Relaxed structures from a DFT study of SF6 adsorbed on bare NiSi(010), in the setting Pnma, whose b is the shortest axis

They can include metastable forms and reference structures, such as a clean host or a free molecule. Learned potentials proposed many of the starting structures, and made any amorphous part.

A slab (F6Ni40SSi40), relaxed in r2SCAN+rVV10 with the first 32 atoms held:
87
Lattice="10.1792 0 0 0 11.0949 0 0 0 28" pbc="T T F"
Si 4.181 0.468 5
Si 9.271 0.468 5
Si 1.636 2.305 5
Si 6.726 2.305 5
Ni 5.048 3.819 5
Ni 10.138 3.819 5
Ni 2.503 4.502 5
Ni 7.593 4.502 5
Si 4.181 6.016 5
Si 9.271 6.016 5
Si 1.636 7.853 5
Si 6.726 7.853 5
Ni 5.048 9.367 5
Ni 10.138 9.367 5
Ni 2.503 10.049 5
Ni 7.593 10.049 5
Ni 2.586 1.046 6.674
Ni 7.676 1.046 6.674
Ni 0.041 1.728 6.674
Ni 5.131 1.728 6.674
Si 3.453 3.242 6.674
Si 8.543 3.242 6.674
Si 0.908 5.079 6.674
Si 5.998 5.079 6.674
Ni 2.586 6.593 6.674
Ni 7.676 6.593 6.674
Ni 0.041 7.276 6.674
Ni 5.131 7.276 6.674
Si 3.453 8.79 6.674
Si 8.543 8.79 6.674
Si 0.908 10.627 6.674
Si 5.998 10.627 6.674
Si 4.183 5.867 8.211
Si 9.27 5.866 8.21
Si 1.637 8.003 8.211
Si 6.726 8 8.211
Si 4.165 0.561 8.419
Si 9.255 0.562 8.42
Si 1.62 2.213 8.42
Si 6.71 2.213 8.418
Ni 5.03 3.734 8.37
Ni 10.119 3.733 8.374
Ni 2.474 4.413 8.353
Ni 7.562 4.413 8.351
Ni 5.018 9.455 8.352
Ni 10.108 9.457 8.355
Ni 2.485 10.136 8.372
Ni 7.574 10.135 8.371
Ni 2.587 6.61 9.665
Ni 7.676 6.608 9.667
Ni 0.041 7.259 9.663
Ni 5.131 7.259 9.669
Si 0.886 5.154 9.928
Si 5.976 5.15 9.93
Si 3.43 8.717 9.931
Si 8.518 8.714 9.927
Ni 2.54 1.097 10.236
Ni 7.626 1.098 10.234
Ni 5.086 1.678 10.232
Ni 10.171 1.678 10.235
Si 3.485 3.321 10.162
Si 8.562 3.319 10.163
Si 6.027 10.549 10.159
Si 0.939 10.55 10.167
Ni 2.466 4.926 11.538
Ni 7.554 4.926 11.543
Ni 5.011 8.946 11.539
Ni 10.098 8.943 11.535
Si 4.138 0.023 11.621
Si 9.214 0.02 11.617
Si 6.676 2.749 11.641
Si 1.585 2.757 11.617
Ni 4.971 4.17 11.613
Ni 10.057 4.171 11.607
Si 4.274 6.396 11.616
Si 9.361 6.397 11.612
Si 1.726 7.47 11.611
Si 6.815 7.469 11.616
Ni 2.428 9.697 11.617
Ni 7.512 9.694 11.611
F 1.702 10.312 14.407
F 0.52 1.101 14.576
F 2.744 1.17 14.677
S 1.618 0.392 15.462
F 0.491 10.709 16.234
F 2.715 10.779 16.336
F 1.533 1.564 16.505

A slab (F6Ni40SSi40), relaxed in r2SCAN+rVV10 with the first 32 atoms held:
87
Lattice="10.1792 0 0 0 11.0949 0 0 0 28" pbc="T T F"
Si 4.181 0.468 5
Si 9.271 0.468 5
Si 1.636 2.305 5
Si 6.726 2.305 5
Ni 5.048 3.819 5
Ni 10.138 3.819 5
Ni 2.503 4.502 5
Ni 7.593 4.502 5
Si 4.181 6.016 5
Si 9.271 6.016 5
Si 1.636 7.853 5
Si 6.726 7.853 5
Ni 5.048 9.367 5
Ni 10.138 9.367 5
Ni 2.503 10.049 5
Ni 7.593 10.049 5
Ni 2.586 1.046 6.674
Ni 7.676 1.046 6.674
Ni 0.041 1.728 6.674
Ni 5.131 1.728 6.674
Si 3.453 3.242 6.674
Si 8.543 3.242 6.674
Si 0.908 5.079 6.674
Si 5.998 5.079 6.674
Ni 2.586 6.593 6.674
Ni 7.676 6.593 6.674
Ni 0.041 7.276 6.674
Ni 5.131 7.276 6.674
Si 3.453 8.79 6.674
Si 8.543 8.79 6.674
Si 0.908 10.627 6.674
Si 5.998 10.627 6.674
Si 4.183 5.867 8.211
Si 9.271 5.867 8.211
Si 1.637 8.002 8.211
Si 6.727 8 8.212
Si 4.164 0.561 8.419
Si 9.255 0.562 8.42
Si 1.621 2.213 8.42
Si 6.71 2.214 8.417
Ni 5.029 3.735 8.372
Ni 10.119 3.734 8.372
Ni 2.474 4.414 8.35
Ni 7.563 4.414 8.351
Ni 5.019 9.454 8.351
Ni 10.108 9.457 8.355
Ni 2.485 10.135 8.372
Ni 7.575 10.135 8.371
Ni 2.587 6.608 9.663
Ni 7.676 6.608 9.669
Ni 0.042 7.258 9.665
Ni 5.133 7.259 9.668
Si 0.888 5.151 9.929
Si 5.977 5.151 9.93
Si 3.433 8.716 9.928
Si 8.52 8.715 9.927
Ni 2.54 1.098 10.236
Ni 7.626 1.098 10.23
Ni 5.084 1.68 10.23
Ni 10.173 1.68 10.234
Si 3.476 3.32 10.162
Si 8.566 3.319 10.162
Si 0.935 10.553 10.165
Si 6.024 10.551 10.158
Ni 2.466 4.926 11.541
Ni 7.555 4.923 11.542
Ni 5.012 8.948 11.538
Ni 10.098 8.946 11.534
Si 4.138 0.028 11.627
Si 9.215 0.028 11.624
Si 1.587 2.75 11.636
Si 6.676 2.749 11.634
Ni 4.969 4.168 11.609
Ni 10.06 4.168 11.608
Si 4.273 6.395 11.616
Si 9.363 6.394 11.614
Si 1.725 7.472 11.605
Si 6.817 7.475 11.615
Ni 2.429 9.7 11.607
Ni 7.514 9.7 11.607
F 1.508 0.007 14.265
F 2.592 9.227 14.792
F 0.369 9.292 14.895
S 1.537 10.142 15.523
F 2.705 10.995 16.14
F 0.482 11.06 16.243
F 1.567 9.187 16.771

A slab (F6Ni40SSi40), relaxed in r2SCAN+rVV10 with the first 32 atoms held:
87
Lattice="10.1792 0 0 0 11.0949 0 0 0 28" pbc="T T F"
Si 4.181 0.468 5
Si 9.271 0.468 5
Si 1.636 2.305 5
Si 6.726 2.305 5
Ni 5.048 3.819 5
Ni 10.138 3.819 5
Ni 2.503 4.502 5
Ni 7.593 4.502 5
Si 4.181 6.016 5
Si 9.271 6.016 5
Si 1.636 7.853 5
Si 6.726 7.853 5
Ni 5.048 9.367 5
Ni 10.138 9.367 5
Ni 2.503 10.049 5
Ni 7.593 10.049 5
Ni 2.586 1.046 6.674
Ni 7.676 1.046 6.674
Ni 0.041 1.728 6.674
Ni 5.131 1.728 6.674
Si 3.453 3.242 6.674
Si 8.543 3.242 6.674
Si 0.908 5.079 6.674
Si 5.998 5.079 6.674
Ni 2.586 6.593 6.674
Ni 7.676 6.593 6.674
Ni 0.041 7.276 6.674
Ni 5.131 7.276 6.674
Si 3.453 8.79 6.674
Si 8.543 8.79 6.674
Si 0.908 10.627 6.674
Si 5.998 10.627 6.674
Si 4.181 5.867 8.211
Si 9.273 5.868 8.212
Si 1.636 8 8.212
Si 6.727 8.002 8.211
Si 4.165 0.562 8.42
Si 9.254 0.561 8.42
Si 1.62 2.214 8.417
Si 6.71 2.213 8.419
Ni 5.029 3.734 8.373
Ni 10.119 3.735 8.371
Ni 2.473 4.414 8.351
Ni 7.564 4.414 8.351
Ni 5.019 9.457 8.355
Ni 10.108 9.455 8.352
Ni 2.485 10.135 8.371
Ni 7.574 10.135 8.371
Ni 2.587 6.608 9.669
Ni 7.677 6.609 9.666
Ni 0.042 7.259 9.671
Ni 5.131 7.258 9.666
Si 0.887 5.151 9.93
Si 5.977 5.152 9.928
Si 3.429 8.715 9.927
Si 8.52 8.717 9.931
Ni 2.537 1.099 10.231
Ni 7.63 1.099 10.235
Ni 5.083 1.679 10.234
Ni 10.175 1.68 10.231
Si 3.475 3.32 10.162
Si 8.569 3.321 10.161
Si 0.934 10.552 10.158
Si 6.031 10.55 10.167
Ni 2.465 4.924 11.543
Ni 7.555 4.925 11.54
Ni 5.01 8.946 11.533
Ni 10.102 8.95 11.539
Si 4.126 0.024 11.615
Si 9.226 0.029 11.629
Si 1.587 2.749 11.636
Si 6.677 2.752 11.629
Ni 4.97 4.168 11.607
Ni 10.06 4.168 11.611
Si 4.273 6.394 11.614
Si 9.363 6.394 11.617
Si 1.727 7.475 11.616
Si 6.812 7.468 11.61
Ni 2.424 9.7 11.607
Ni 7.52 9.697 11.616
F 6.225 0.624 14.356
F 7.417 9.842 14.556
F 5.237 9.834 15.02
S 6.473 10.673 15.516
F 7.713 0.419 15.999
F 5.535 0.409 16.465
F 6.726 9.631 16.665

A slab (F6Ni40SSi40), relaxed in r2SCAN+rVV10 with the first 32 atoms held:
87
Lattice="10.1792 0 0 0 11.0949 0 0 0 28" pbc="T T F"
Si 4.181 0.468 5
Si 9.271 0.468 5
Si 1.636 2.305 5
Si 6.726 2.305 5
Ni 5.048 3.819 5
Ni 10.138 3.819 5
Ni 2.503 4.502 5
Ni 7.593 4.502 5
Si 4.181 6.016 5
Si 9.271 6.016 5
Si 1.636 7.853 5
Si 6.726 7.853 5
Ni 5.048 9.367 5
Ni 10.138 9.367 5
Ni 2.503 10.049 5
Ni 7.593 10.049 5
Ni 2.586 1.046 6.674
Ni 7.676 1.046 6.674
Ni 0.041 1.728 6.674
Ni 5.131 1.728 6.674
Si 3.453 3.242 6.674
Si 8.543 3.242 6.674
Si 0.908 5.079 6.674
Si 5.998 5.079 6.674
Ni 2.586 6.593 6.674
Ni 7.676 6.593 6.674
Ni 0.041 7.276 6.674
Ni 5.131 7.276 6.674
Si 3.453 8.79 6.674
Si 8.543 8.79 6.674
Si 0.908 10.627 6.674
Si 5.998 10.627 6.674
Si 4.183 5.866 8.211
Si 9.27 5.868 8.211
Si 1.636 8.003 8.21
Si 6.727 8.001 8.212
Si 4.165 0.561 8.418
Si 9.255 0.562 8.42
Si 1.62 2.213 8.419
Si 6.711 2.213 8.419
Ni 5.03 3.734 8.37
Ni 10.118 3.734 8.376
Ni 2.474 4.413 8.354
Ni 7.563 4.414 8.35
Ni 5.019 9.455 8.353
Ni 10.108 9.457 8.354
Ni 2.484 10.136 8.374
Ni 7.575 10.135 8.37
Ni 2.587 6.61 9.664
Ni 7.676 6.609 9.668
Ni 0.041 7.261 9.664
Ni 5.132 7.258 9.667
Si 5.978 5.15 9.93
Si 0.885 5.157 9.928
Si 3.43 8.714 9.928
Si 8.519 8.717 9.929
Ni 2.538 1.097 10.232
Ni 7.628 1.099 10.234
Ni 5.087 1.678 10.23
Ni 10.169 1.677 10.237
Si 3.487 3.32 10.163
Si 8.56 3.32 10.163
Si 6.035 10.546 10.159
Si 0.933 10.551 10.166
Ni 2.467 4.927 11.535
Ni 7.554 4.927 11.545
Ni 5.013 8.943 11.537
Ni 10.099 8.942 11.54
Si 4.138 0.018 11.606
Si 9.216 0.023 11.632
Si 6.677 2.748 11.644
Si 1.581 2.76 11.608
Ni 4.973 4.172 11.614
Ni 10.055 4.174 11.607
Si 4.275 6.396 11.616
Si 9.361 6.401 11.614
Si 1.727 7.471 11.612
Si 6.817 7.468 11.618
Ni 2.427 9.697 11.611
Ni 7.515 9.694 11.616
F 1.54 0.068 14.194
F 3.106 1.635 14.479
S 2.219 0.758 15.447
F 1.106 1.871 15.427
F 3.33 10.74 15.451
F 1.332 10.978 16.406
F 2.893 1.446 16.688

A slab (F6Ni40SSi40), relaxed in r2SCAN+rVV10 with the first 32 atoms held:
87
Lattice="10.1792 0 0 0 11.0949 0 0 0 28" pbc="T T F"
Si 4.181 0.468 5
Si 9.271 0.468 5
Si 1.636 2.305 5
Si 6.726 2.305 5
Ni 5.048 3.819 5
Ni 10.138 3.819 5
Ni 2.503 4.502 5
Ni 7.593 4.502 5
Si 4.181 6.016 5
Si 9.271 6.016 5
Si 1.636 7.853 5
Si 6.726 7.853 5
Ni 5.048 9.367 5
Ni 10.138 9.367 5
Ni 2.503 10.049 5
Ni 7.593 10.049 5
Ni 2.586 1.046 6.674
Ni 7.676 1.046 6.674
Ni 0.041 1.728 6.674
Ni 5.131 1.728 6.674
Si 3.453 3.242 6.674
Si 8.543 3.242 6.674
Si 0.908 5.079 6.674
Si 5.998 5.079 6.674
Ni 2.586 6.593 6.674
Ni 7.676 6.593 6.674
Ni 0.041 7.276 6.674
Ni 5.131 7.276 6.674
Si 3.453 8.79 6.674
Si 8.543 8.79 6.674
Si 0.908 10.627 6.674
Si 5.998 10.627 6.674
Si 4.186 5.817 8.17
Si 9.26 5.829 8.172
Si 6.714 8.04 8.182
Si 1.625 8.061 8.165
Si 4.163 0.569 8.402
Si 9.259 0.584 8.43
Si 1.629 2.197 8.415
Si 6.729 2.194 8.429
Ni 5.03 3.706 8.377
Ni 10.12 3.708 8.374
Ni 2.469 4.378 8.377
Ni 7.556 4.391 8.361
Ni 5.002 9.488 8.397
Ni 10.102 9.497 8.399
Ni 2.478 10.163 8.377
Ni 7.574 10.16 8.385
Ni 2.579 6.615 9.529
Ni 7.664 6.615 9.6
Ni 0.03 7.256 9.571
Ni 5.108 7.254 9.584
Si 0.874 5.168 9.88
Si 5.96 5.166 9.896
Si 3.375 8.71 9.928
Si 8.506 8.704 9.9
Ni 2.575 1.093 10.225
Ni 0.045 1.681 10.231
Ni 5.089 1.693 10.183
Si 3.458 3.301 10.204
Si 8.612 3.299 10.174
Si 0.977 10.571 10.227
Si 6.019 10.598 10.188
Ni 7.658 1.096 10.281
Ni 4.997 8.949 11.438
Ni 7.569 4.935 11.47
Ni 2.458 4.992 11.47
Si 1.659 7.353 11.47
Ni 10.11 8.933 11.452
Si 6.682 2.761 11.588
Ni 4.981 4.18 11.587
Ni 10.079 4.226 11.59
Si 4.302 6.401 11.556
Si 9.335 6.447 11.564
Si 6.797 7.463 11.565
Ni 7.52 9.689 11.578
Si 4.169 0.089 11.716
Si 9.227 0.078 11.719
Si 1.587 2.731 11.726
Ni 2.466 9.627 11.862
F 9.541 0.622 13.201
F 4.533 0.672 13.172
F 1.941 2.169 13.187
S 2.224 9.66 13.785
F 1.284 8.654 14.562
F 1.758 10.891 14.649
F 3.447 9.374 14.752

A slab (F6Ni40SSi40), relaxed in rev-vdW-DF2 with the first 32 atoms held:
87
Lattice="10.2708 0 0 0 11.1947 0 0 0 28.252" pbc="T T F"
Si 4.219 0.472 5.045
Si 9.354 0.472 5.045
Si 1.651 2.326 5.045
Si 6.787 2.326 5.045
Ni 5.093 3.853 5.045
Ni 10.229 3.853 5.045
Ni 2.526 4.543 5.045
Ni 7.661 4.543 5.045
Si 4.219 6.07 5.045
Si 9.354 6.07 5.045
Si 1.651 7.924 5.045
Si 6.787 7.924 5.045
Ni 5.093 9.451 5.045
Ni 10.229 9.451 5.045
Ni 2.526 10.139 5.045
Ni 7.661 10.139 5.045
Ni 2.609 1.055 6.734
Ni 7.745 1.055 6.734
Ni 0.041 1.744 6.734
Ni 5.177 1.744 6.734
Si 3.484 3.271 6.734
Si 8.62 3.271 6.734
Si 0.916 5.125 6.734
Si 6.052 5.125 6.734
Ni 2.609 6.652 6.734
Ni 7.745 6.652 6.734
Ni 0.041 7.341 6.734
Ni 5.177 7.341 6.734
Si 3.484 8.869 6.734
Si 8.62 8.869 6.734
Si 0.916 10.723 6.734
Si 6.052 10.723 6.734
Si 4.197 0.471 8.411
Si 9.334 0.471 8.412
Si 1.63 2.327 8.412
Si 6.766 2.329 8.409
Ni 5.079 3.852 8.412
Ni 10.214 3.852 8.415
Ni 2.511 4.539 8.413
Ni 7.646 4.539 8.413
Si 4.199 6.06 8.404
Si 9.334 6.061 8.404
Si 1.631 7.933 8.405
Si 6.767 7.933 8.404
Ni 5.078 9.454 8.413
Ni 10.214 9.455 8.415
Ni 2.511 10.142 8.415
Ni 7.647 10.142 8.413
Ni 2.596 1.078 10.099
Ni 7.729 1.077 10.094
Ni 0.025 1.722 10.098
Ni 5.164 1.723 10.092
Si 3.499 3.274 10.108
Si 8.627 3.271 10.11
Si 0.924 5.132 10.101
Si 6.061 5.128 10.102
Ni 2.597 6.672 10.076
Ni 7.731 6.672 10.077
Ni 0.028 7.321 10.076
Ni 5.165 7.32 10.076
Si 3.494 8.861 10.101
Si 8.626 8.863 10.101
Si 0.928 10.724 10.111
Si 6.063 10.721 10.107
Ni 10.192 9.443 11.65
Si 4.229 0.382 11.731
Si 9.352 0.381 11.733
Si 1.655 2.427 11.723
Si 6.791 2.412 11.74
Ni 5.057 3.868 11.657
Ni 10.189 3.871 11.653
Ni 7.624 4.549 11.654
Ni 2.492 4.555 11.65
Si 4.231 6.009 11.739
Si 9.361 6.008 11.737
Si 1.659 7.985 11.735
Si 6.795 7.984 11.739
Ni 5.059 9.442 11.652
Ni 2.492 10.123 11.652
Ni 7.621 10.123 11.656
F 1.903 10.408 14.777
F 0.682 1.102 14.953
F 2.934 1.202 15.052
S 1.804 0.398 15.846
F 0.675 10.789 16.631
F 2.926 10.888 16.73
F 1.706 1.581 16.906

A slab (F6Ni40SSi40), relaxed in vdW-DF2 with the first 32 atoms held:
87
Lattice="10.5823 0 0 0 11.5342 0 0 0 29.1088" pbc="T T F"
Si 4.347 0.486 5.198
Si 9.638 0.486 5.198
Si 1.701 2.396 5.198
Si 6.992 2.396 5.198
Ni 5.248 3.97 5.198
Ni 10.54 3.97 5.198
Ni 2.602 4.68 5.198
Ni 7.894 4.68 5.198
Si 4.347 6.254 5.198
Si 9.638 6.254 5.198
Si 1.701 8.164 5.198
Si 6.992 8.164 5.198
Ni 5.248 9.738 5.198
Ni 10.54 9.738 5.198
Ni 2.602 10.447 5.198
Ni 7.894 10.447 5.198
Ni 2.688 1.087 6.938
Ni 7.98 1.087 6.938
Ni 0.043 1.796 6.938
Ni 5.334 1.796 6.938
Si 3.59 3.37 6.938
Si 8.881 3.37 6.938
Si 0.944 5.28 6.938
Si 6.236 5.28 6.938
Ni 2.688 6.854 6.938
Ni 7.98 6.854 6.938
Ni 0.043 7.564 6.938
Ni 5.334 7.564 6.938
Si 3.59 9.138 6.938
Si 8.881 9.138 6.938
Si 0.944 11.048 6.938
Si 6.236 11.048 6.938
Si 4.32 6.198 8.612
Si 9.6 6.189 8.598
Si 1.671 8.221 8.616
Si 6.947 8.211 8.622
Si 4.304 0.496 8.656
Si 9.602 0.491 8.653
Si 1.682 2.389 8.677
Si 6.975 2.388 8.683
Ni 5.256 3.974 8.658
Ni 10.545 3.968 8.652
Ni 2.607 4.63 8.657
Ni 7.894 4.627 8.663
Ni 5.241 9.803 8.708
Ni 10.544 9.801 8.706
Ni 2.608 10.446 8.652
Ni 7.899 10.447 8.659
Si 0.952 5.331 10.34
Ni 2.653 6.884 10.276
Ni 7.943 6.882 10.294
Ni 0.003 7.5 10.26
Ni 5.29 7.512 10.304
Si 8.857 9.041 10.319
Ni 0.022 1.738 10.406
Ni 5.307 1.751 10.409
Si 8.928 3.343 10.423
Si 3.631 3.355 10.425
Si 6.241 5.335 10.354
Si 3.552 9.066 10.367
Si 6.275 11.13 10.427
Ni 2.685 1.153 10.499
Ni 7.982 1.156 10.511
Si 1.016 11.101 10.457
Ni 5.223 9.699 11.806
Ni 10.498 9.66 11.785
Ni 5.231 4.071 11.927
Ni 10.52 4.081 11.924
Ni 7.884 4.734 11.895
Ni 2.585 4.752 11.9
Ni 7.853 10.329 11.885
Si 1.677 2.631 12.024
Si 9.645 6.225 12.046
Si 1.625 8.121 12.037
Si 6.958 8.194 12.047
Ni 2.547 10.281 12.003
Si 4.294 0.286 12.08
Si 9.605 0.268 12.087
Si 6.968 2.614 12.052
Si 4.356 6.213 12.056
F 9.919 0.927 13.579
F 4.458 0.983 13.576
F 2.066 10.676 14.384
S 1.862 0.701 15.29
F 0.667 11.531 16.086
F 3.092 0.251 16.211
F 1.666 2.092 16.24

A slab (F6Ni40SSi40), relaxed in rev-vdW-DF2 with the first 32 atoms held:
87
Lattice="10.2708 0 0 0 11.1947 0 0 0 28.252" pbc="T T F"
Si 4.219 0.472 5.045
Si 9.354 0.472 5.045
Si 1.651 2.326 5.045
Si 6.787 2.326 5.045
Ni 5.093 3.853 5.045
Ni 10.229 3.853 5.045
Ni 2.526 4.543 5.045
Ni 7.661 4.543 5.045
Si 4.219 6.07 5.045
Si 9.354 6.07 5.045
Si 1.651 7.924 5.045
Si 6.787 7.924 5.045
Ni 5.093 9.451 5.045
Ni 10.229 9.451 5.045
Ni 2.526 10.139 5.045
Ni 7.661 10.139 5.045
Ni 2.609 1.055 6.734
Ni 7.745 1.055 6.734
Ni 0.041 1.744 6.734
Ni 5.177 1.744 6.734
Si 3.484 3.271 6.734
Si 8.62 3.271 6.734
Si 0.916 5.125 6.734
Si 6.052 5.125 6.734
Ni 2.609 6.652 6.734
Ni 7.745 6.652 6.734
Ni 0.041 7.341 6.734
Ni 5.177 7.341 6.734
Si 3.484 8.869 6.734
Si 8.62 8.869 6.734
Si 0.916 10.723 6.734
Si 6.052 10.723 6.734
Si 4.216 5.881 8.249
Si 1.628 8.122 8.243
Si 9.333 5.896 8.254
Si 6.764 8.098 8.263
Ni 5.072 3.746 8.445
Ni 10.207 3.746 8.444
Ni 2.491 4.415 8.446
Ni 7.624 4.432 8.429
Si 4.185 0.573 8.471
Si 9.328 0.589 8.502
Si 1.629 2.215 8.488
Si 6.775 2.216 8.499
Ni 5.046 9.573 8.466
Ni 10.194 9.585 8.472
Ni 2.496 10.248 8.451
Ni 7.639 10.245 8.452
Ni 2.599 6.678 9.625
Ni 7.731 6.68 9.709
Ni 0.028 7.318 9.678
Ni 5.152 7.313 9.691
Si 0.892 5.207 9.957
Si 6.025 5.204 9.976
Si 3.417 8.792 10.01
Si 8.592 8.791 9.98
Ni 2.596 1.106 10.313
Ni 0.042 1.694 10.316
Ni 5.131 1.709 10.256
Si 3.494 3.337 10.288
Si 8.684 3.328 10.253
Si 0.992 10.665 10.314
Si 6.077 10.691 10.265
Ni 7.725 1.106 10.357
Ni 5.045 9.046 11.543
Ni 2.479 5.035 11.578
Ni 7.637 4.954 11.576
Si 1.681 7.441 11.583
Ni 10.202 9.032 11.557
Si 6.735 2.759 11.702
Ni 5.033 4.206 11.68
Ni 10.171 4.25 11.676
Si 4.353 6.435 11.683
Si 9.423 6.471 11.686
Si 6.867 7.559 11.691
Ni 7.589 9.787 11.67
Si 4.205 0.102 11.806
Si 9.298 0.091 11.815
Si 1.595 2.749 11.821
Ni 2.493 9.727 11.956
F 9.59 0.648 13.314
F 4.594 0.694 13.27
F 1.959 2.199 13.301
S 2.231 9.726 13.907
F 1.274 8.683 14.678
F 1.753 10.96 14.813
F 3.473 9.416 14.894

A slab (F6Ni40SSi40), relaxed in vdW-DF2 with the first 32 atoms held:
87
Lattice="10.5823 0 0 0 11.5342 0 0 0 29.1088" pbc="T T F"
Si 4.347 0.486 5.198
Si 9.638 0.486 5.198
Si 1.701 2.396 5.198
Si 6.992 2.396 5.198
Ni 5.248 3.97 5.198
Ni 10.54 3.97 5.198
Ni 2.602 4.68 5.198
Ni 7.894 4.68 5.198
Si 4.347 6.254 5.198
Si 9.638 6.254 5.198
Si 1.701 8.164 5.198
Si 6.992 8.164 5.198
Ni 5.248 9.738 5.198
Ni 10.54 9.738 5.198
Ni 2.602 10.447 5.198
Ni 7.894 10.447 5.198
Ni 2.688 1.087 6.938
Ni 7.98 1.087 6.938
Ni 0.043 1.796 6.938
Ni 5.334 1.796 6.938
Si 3.59 3.37 6.938
Si 8.881 3.37 6.938
Si 0.944 5.28 6.938
Si 6.236 5.28 6.938
Ni 2.688 6.854 6.938
Ni 7.98 6.854 6.938
Ni 0.043 7.564 6.938
Ni 5.334 7.564 6.938
Si 3.59 9.138 6.938
Si 8.881 9.138 6.938
Si 0.944 11.048 6.938
Si 6.236 11.048 6.938
Si 4.302 0.485 8.636
Si 4.324 6.186 8.609
Si 9.592 6.179 8.575
Si 1.681 8.244 8.593
Si 6.945 8.219 8.612
Si 9.617 0.506 8.678
Si 1.678 2.369 8.681
Si 6.988 2.386 8.67
Ni 5.26 3.969 8.65
Ni 10.548 3.954 8.657
Ni 2.608 4.606 8.702
Ni 7.89 4.623 8.663
Ni 5.238 9.803 8.712
Ni 10.544 9.814 8.705
Ni 2.604 10.45 8.669
Ni 7.902 10.458 8.656
Ni 2.655 6.889 10.243
Ni 10.572 7.538 10.178
Si 6.243 5.347 10.34
Si 0.919 5.37 10.299
Ni 7.944 6.904 10.286
Ni 5.287 7.513 10.297
Si 8.853 9.068 10.311
Ni 5.316 1.753 10.355
Si 8.947 3.316 10.412
Si 3.523 9.057 10.384
Si 6.279 11.128 10.414
Ni 2.696 1.132 10.505
Ni 7.986 1.146 10.505
Ni 0.055 1.709 10.499
Si 3.627 3.316 10.454
Si 1.058 11.072 10.484
Ni 2.55 4.761 11.814
Ni 7.916 4.752 11.84
Ni 5.209 9.686 11.779
Ni 10.499 9.663 11.792
Ni 5.238 4.071 11.903
Ni 10.514 4.113 11.878
Ni 7.834 10.322 11.888
Si 6.989 2.638 12.02
Si 4.334 6.198 12.037
Si 1.531 8.003 12.008
Si 6.95 8.188 12.044
Si 4.366 0.302 12.05
Si 9.568 0.276 12.121
Si 1.648 2.615 12.122
Si 9.669 6.264 12.052
Ni 2.589 10.272 12.249
F 4.726 0.998 13.493
F 9.761 0.911 13.62
F 1.906 1.969 13.605
S 2.383 10.209 14.259
F 3.118 8.915 15.036
F 0.953 9.878 15.063
F 2.928 11.258 15.418
